Relaxed structures: P-43m Cu3TaSe4(110) on Fm-3m KBr(110)

2 cells of Cu3TaSe4(110) on 3 of KBr(110), with [1-10] along [1-1-2]; the film is strained by +0.9% and +0.9% in the plane and −0.4% along its normal. The learned potential PET-MAD placed the film on the substrate, for up to three pairs of terminations. DFT then relaxed up to 6 Å on each side of the interface, with the rest of the substrate held and the rest of the film rigid, and the same atoms of each slab alone.

The interface (24 Br, 30 Cu, 24 K, 40 Se and 10 Ta atoms), relaxed in r2SCAN+rVV10:
128
Lattice="4.6282 6.5452 0 -9.2563 6.5452 0 0 0 51.2" pbc="T T F"
Br -6.93 6.542 6.798
Br -2.302 6.542 6.798
Br 2.326 6.542 6.798
K -2.32 3.267 6.861
K 2.308 3.267 6.861
K -2.32 9.812 6.861
K -9.251 6.546 9.033
K -4.623 6.546 9.033
K 0.005 6.546 9.033
Br -4.631 3.275 9.069
Br -0.002 3.275 9.069
Br -4.631 9.82 9.069
K -2.314 3.273 11.395
K 2.314 3.273 11.395
Br -6.942 6.545 11.395
Br -2.314 6.545 11.395
Br 2.314 6.545 11.395
K -2.314 9.818 11.395
K 0 0 13.709
Br -4.628 3.273 13.709
Br 0 3.273 13.709
K -4.628 6.545 13.709
K 0 6.545 13.709
Br -4.628 9.818 13.709
K -2.314 3.273 16.023
K 2.314 3.273 16.023
Br -6.942 6.545 16.023
Br -2.314 6.545 16.023
Br 2.314 6.545 16.023
K -2.314 9.818 16.023
K 0 0 18.337
Br -4.628 3.273 18.337
Br 0 3.273 18.337
K -4.628 6.545 18.337
K 0 6.545 18.337
Br -4.628 9.818 18.337
K -2.253 3.231 20.562
Br -2.264 6.626 20.596
K -2.307 9.852 20.594
Br -7.044 6.515 20.714
Br 2.294 6.474 20.689
K 2.131 3.215 20.759
Br -4.533 3.342 22.607
K -4.396 6.397 22.845
Br -0.245 3.822 23.032
K -4.874 12.573 23.06
K -0.318 6.903 23.301
Br -5.533 9.227 23.564
Cu -2.069 3.651 24.537
Se -6.743 5.34 24.647
Se 2.351 7.85 24.789
Cu -6.749 7.72 24.932
Se -3.14 4.929 26.286
Cu -5.553 4.333 26.544
Ta -3.394 2.483 26.572
Se -1.102 8.427 26.582
Ta -7.947 5.953 26.663
Se -5.539 11.565 26.651
Cu -1.067 0.868 26.828
Se 1.19 1.87 26.755
Cu -2.192 4.26 28.498
Se -6.715 5.086 28.593
Se 0.107 5.083 28.552
Cu -6.781 7.518 28.616
Cu 0.024 7.537 28.555
Se -4.484 8.348 28.57
Cu -4.397 10.786 28.625
Se -2.302 1.826 28.665
Cu 1.27 4.254 30.555
Se -3.348 5.079 30.554
Se 3.582 5.067 30.551
Ta -1.041 5.894 30.55
Cu -3.359 7.527 30.555
Se -1.046 8.339 30.551
Se -7.976 8.352 30.554
Ta -5.669 9.167 30.55
Se -2.2 1.805 32.512
Cu -2.189 4.253 32.53
Se -6.828 5.078 32.512
Se 0.116 5.081 32.547
Cu -6.817 7.526 32.53
Cu 0.121 7.526 32.53
Se -4.512 8.354 32.547
Cu -4.507 10.799 32.53
Cu -1.045 0.982 34.511
Se 1.268 1.794 34.507
Ta -3.355 2.621 34.506
Cu -5.673 4.254 34.511
Se -3.36 5.067 34.507
Ta -7.983 5.894 34.506
Se -1.034 8.352 34.51
Se -5.662 11.625 34.51
Se -2.198 1.808 36.503
Cu -2.193 4.253 36.486
Se -6.826 5.081 36.503
Se 0.114 5.078 36.468
Cu -6.821 7.526 36.486
Cu 0.125 7.526 36.486
Se -4.514 8.351 36.468
Cu -4.503 10.798 36.486
Cu 1.27 4.254 38.467
Se -3.348 5.079 38.466
Se 3.582 5.067 38.463
Ta -1.041 5.894 38.462
Cu -3.359 7.527 38.467
Se -1.046 8.339 38.463
Se -7.976 8.352 38.466
Ta -5.669 9.167 38.462
Se -2.239 1.772 40.444
Cu -2.161 4.194 40.399
Se -6.867 5.045 40.444
Cu -6.79 7.467 40.399
Se 0.117 5.075 40.454
Cu 0.059 7.531 40.47
Se -4.511 8.348 40.454
Cu -4.569 10.804 40.47
Se 1.291 1.844 42.313
Se -3.337 5.116 42.313
Cu -1.023 1.001 42.407
Cu -5.651 4.274 42.407
Ta -3.358 2.614 42.452
Ta -7.986 5.886 42.452
Se -1.007 8.385 42.476
Se -5.635 11.658 42.476
Cu -1.917 4.203 43.91
Cu -6.546 7.476 43.91
Se -2.009 1.954 44.41
Se -6.637 5.227 44.41

The strained slab of P-43m Cu3TaSe4(110) alone (30 Cu, 40 Se and 10 Ta atoms), relaxed in r2SCAN+rVV10:
80
Lattice="4.6282 6.5452 0 -9.2563 6.5452 0 0 0 33.6" pbc="T T F"
Se -2.063 1.921 6.9
Se -6.691 5.194 6.9
Cu -2.016 4.191 7.327
Cu -6.644 7.464 7.327
Se -1.007 8.388 8.83
Se -5.636 11.661 8.83
Cu -1.024 1.007 8.905
Ta -3.356 2.617 8.88
Cu -5.652 4.279 8.905
Ta -7.984 5.89 8.88
Se 1.283 1.851 8.984
Se -3.345 5.124 8.984
Cu 0.069 7.549 10.837
Cu -4.559 10.821 10.837
Se -2.23 1.774 10.889
Cu -2.188 4.202 10.903
Se -6.858 5.047 10.889
Se 0.099 5.084 10.855
Cu -6.817 7.474 10.903
Se -4.529 8.357 10.855
Se 1.261 1.817 12.846
Cu 1.25 4.265 12.847
Se -3.367 5.09 12.846
Se 3.563 5.077 12.843
Ta -1.06 5.905 12.842
Cu -3.378 7.537 12.847
Se -1.065 8.35 12.843
Ta -5.688 9.177 12.842
Se -2.219 1.816 14.804
Cu -2.208 4.263 14.822
Se -6.847 5.088 14.804
Se 0.097 5.092 14.839
Cu -6.836 7.536 14.822
Cu 0.102 7.536 14.822
Se -4.531 8.364 14.839
Cu -4.526 10.809 14.822
Cu -1.064 0.992 16.803
Se 1.249 1.805 16.799
Ta -3.374 2.632 16.798
Cu -5.692 4.265 16.803
Se -3.379 5.077 16.799
Se 3.575 5.09 16.802
Ta -8.002 5.905 16.798
Se -1.053 8.363 16.802
Se -2.217 1.819 18.795
Cu -2.212 4.264 18.778
Se -6.845 5.092 18.795
Se 0.095 5.088 18.76
Cu -6.84 7.536 18.778
Cu 0.106 7.536 18.778
Se -4.533 8.361 18.76
Cu -4.522 10.809 18.778
Se 1.261 1.817 20.758
Cu 1.25 4.265 20.759
Se -3.367 5.09 20.758
Se 3.563 5.077 20.755
Ta -1.06 5.905 20.754
Cu -3.378 7.537 20.759
Se -1.065 8.35 20.755
Ta -5.688 9.177 20.754
Se -2.258 1.783 22.736
Cu -2.18 4.205 22.691
Se -6.886 5.055 22.736
Se 0.098 5.086 22.746
Cu -6.809 7.477 22.691
Se -4.53 8.358 22.746
Cu 0.04 7.542 22.762
Cu -4.588 10.814 22.762
Se 1.272 1.854 24.605
Se -3.356 5.127 24.605
Cu -1.042 1.012 24.699
Ta -3.377 2.624 24.744
Cu -5.67 4.284 24.699
Ta -8.005 5.897 24.744
Se 3.602 5.123 24.768
Se -1.026 8.396 24.768
Cu -1.936 4.214 26.202
Cu -6.565 7.486 26.202
Se -2.028 1.965 26.702
Se -6.656 5.237 26.702
